Relaxed crystal structures

Ni2Rh (Immm), relaxed in PBE:
{"group": "Immm", "cell": {"a": 2.615, "b": 7.718, "c": 3.616}, "sites": [["Rh", "2a", 0, 0, 0], ["Ni", "4g", 0, 0.3318, 0]]}

Ni3Rh4Cu (P-4m2), relaxed in PBE:
{"group": "P-4m2", "cell": {"a": 3.673, "c": 7.513}, "sites": [["Cu", "1a", 0, 0, 0], ["Ni", "1c", 0.5, 0.5, 0.5], ["Ni", "2g", 0, 0.5, 0.2527], ["Rh", "1b", 0.5, 0.5, 0], ["Rh", "1d", 0, 0, 0.5], ["Rh", "2g", 0, 0.5, 0.7476]]}

Ni4Rh3Pt (P-4m2), relaxed in PBE:
{"group": "P-4m2", "cell": {"a": 3.684, "c": 7.527}, "sites": [["Pt", "1a", 0, 0, 0], ["Rh", "1c", 0.5, 0.5, 0.5], ["Rh", "2g", 0, 0.5, 0.2545], ["Ni", "1b", 0.5, 0.5, 0], ["Ni", "1d", 0, 0, 0.5], ["Ni", "2g", 0, 0.5, 0.7472]]}

NbNi8 (I4/mmm), relaxed in PBE:
{"group": "I4/mmm", "cell": {"a": 7.604, "c": 3.591}, "sites": [["Nb", "2a", 0, 0, 0], ["Ni", "8h", 0.3302, 0.3302, 0], ["Ni", "8i", 0.3363, 0, 0]]}
